Relaxed crystal structures

LiScGeO4 (Pnma), relaxed in r2SCAN:
{"group": "Pnma", "cell": {"a": 10.653, "b": 5.992, "c": 4.963}, "sites": [["Li", "4a", 0, 0, 0], ["Sc", "4c", 0.2285, 0.25, 0.4967], ["Ge", "4c", 0.4106, 0.25, 0.052], ["O", "4c", 0.0585, 0.25, 0.298], ["O", "4c", 0.4037, 0.25, 0.7047], ["O", "8d", 0.1723, 0.5296, 0.7156]]}

LiYSiO4 (Pnma), relaxed in r2SCAN:
{"group": "Pnma", "cell": {"a": 10.79, "b": 6.329, "c": 4.902}, "sites": [["Li", "4a", 0, 0, 0], ["Y", "4c", 0.2218, 0.25, 0.5337], ["Si", "4c", 0.4147, 0.25, 0.0939], ["O", "4c", 0.0526, 0.25, 0.2758], ["O", "4c", 0.4062, 0.25, 0.7667], ["O", "8d", 0.1595, 0.5484, 0.735]]}

LiYTiO4 (Pbcm), relaxed in r2SCAN:
{"group": "Pbcm", "cell": {"a": 11.12, "b": 5.408, "c": 5.297}, "sites": [["Li", "4c", 0.4802, 0.25, 0], ["Y", "4d", 0.1179, 0.474, 0.25], ["Ti", "4d", 0.2843, -0.0097, 0.25], ["O", "4c", 0.2667, 0.25, 0], ["O", "4c", 0.2289, 0.75, 0], ["O", "4d", 0.442, 0.9655, 0.25], ["O", "4d", 0.0719, 0.0702, 0.25]]}

LiYZrO4 (Pbcm), relaxed in r2SCAN:
{"group": "Pbcm", "cell": {"a": 11.616, "b": 5.652, "c": 5.538}, "sites": [["Li", "4c", 0.4912, 0.25, 0], ["Y", "4d", 0.1101, 0.4679, 0.25], ["Zr", "4d", 0.2757, 0.988, 0.25], ["O", "4c", 0.2515, 0.25, 0], ["O", "4c", 0.2079, 0.75, 0], ["O", "4d", 0.442, 0.9612, 0.25], ["O", "4d", 0.0645, 0.0875, 0.25]]}

LiYZrO4 (P2/c), relaxed in r2SCAN:
{"group": "P2/c", "cell": {"a": 5.839, "b": 6.079, "c": 6.16, "beta": 118.73}, "sites": [["Li", "2e", 0, 0.3743, 0.25], ["Y", "2e", 0, 0.8764, 0.25], ["Zr", "2f", 0.5, 0.3773, 0.25], ["O", "4g", 0.2001, 0.1562, 0.169], ["O", "4g", 0.285, 0.5963, 0.3459]]}

LiScZrO4 (P2/c), relaxed in r2SCAN:
{"group": "P2/c", "cell": {"a": 5.821, "b": 5.801, "c": 5.835, "beta": 119.47}, "sites": [["Li", "2e", 0, 0.3726, 0.25], ["Sc", "2e", 0, 0.8784, 0.25], ["Zr", "2f", 0.5, 0.3638, 0.25], ["O", "4g", 0.1959, 0.1394, 0.169], ["O", "4g", 0.277, 0.6072, 0.3301]]}

LiScZrO4 (P4322), relaxed in r2SCAN:
{"group": "P4_322", "cell": {"a": 6.299, "c": 8.894}, "sites": [["Sc", "4a", 0, 0.2408, 0], ["Zr", "4b", 0.5, 0.2395, 0], ["Li", "4c", 0.2506, 0.2506, 0.625], ["O", "8d", 0.2514, 0.0238, 0.013], ["O", "8d", 0.2514, 0.4701, 0.0138]]}

LiScTiO4 (P4322), relaxed in r2SCAN:
{"group": "P4_322", "cell": {"a": 6.07, "c": 8.553}, "sites": [["Sc", "4a", 0, 0.262, 0], ["Ti", "4b", 0.5, 0.2555, 0], ["Li", "4c", 0.2492, 0.2492, 0.625], ["O", "8d", 0.2649, 0.0401, 0.005], ["O", "8d", 0.264, 0.4855, 0.02]]}

LiScTiO4 (P2/c), relaxed in r2SCAN:
{"group": "P2/c", "cell": {"a": 5.549, "b": 5.733, "c": 5.578, "beta": 120.38}, "sites": [["Li", "2e", 0, 0.376, 0.25], ["Sc", "2e", 0, 0.8778, 0.25], ["Ti", "2f", 0.5, 0.3714, 0.25], ["O", "4g", 0.2135, 0.1491, 0.1814], ["O", "4g", 0.2864, 0.6068, 0.3293]]}

LiScZrO4 (P4322), relaxed in r2SCAN:
{"group": "P4_322", "cell": {"a": 5.804, "c": 10.212}, "sites": [["Li", "4a", 0, 0.2508, 0], ["Sc", "4a", 0, 0.7538, 0], ["Zr", "4b", 0.5, 0.2461, 0], ["O", "8d", 0.0172, 0.236, 0.2898], ["O", "8d", 0.2358, 0.4846, 0.0413]]}

LiScZrO4 (Pca21), relaxed in r2SCAN:
{"group": "Pca2_1", "cell": {"a": 5.932, "b": 9.882, "c": 5.593}, "sites": [["Li", "4a", 0.087, 0.1998, 0], ["Sc", "4a", 0.0989, 0.4028, 0.352], ["Zr", "4a", 0.1057, 0.8734, 0.0634], ["O", "4a", 0.0893, 0.97, 0.41], ["O", "4a", 0.143, 0.2522, 0.655], ["O", "4a", 0.1332, 0.7665, 0.7507], ["O", "4a", 0.1241, 0.4787, 0.0164]]}

LiYZrO4 (Pca21), relaxed in r2SCAN:
{"group": "Pca2_1", "cell": {"a": 5.82, "b": 10.763, "c": 5.594}, "sites": [["Li", "4a", 0.0956, 0.1926, 0], ["Y", "4a", 0.0147, 0.4035, 0.3856], ["Zr", "4a", 0.1008, 0.8838, 0.0604], ["O", "4a", 0.0904, 0.9722, 0.4056], ["O", "4a", 0.1311, 0.242, 0.6564], ["O", "4a", 0.1373, 0.7838, 0.745], ["O", "4a", 0.2401, 0.5084, 0.1304]]}

LiScZrO4 (P2/c), relaxed in r2SCAN:
{"group": "P2/c", "cell": {"a": 5.791, "b": 5.815, "c": 5.898, "beta": 120.02}, "sites": [["Li", "2f", 0.5, 0.8758, 0.25], ["Sc", "2e", 0, 0.8807, 0.25], ["Zr", "2f", 0.5, 0.3726, 0.25], ["O", "4g", 0.2257, 0.1125, 0.1704], ["O", "4g", 0.3088, 0.6407, 0.333]]}
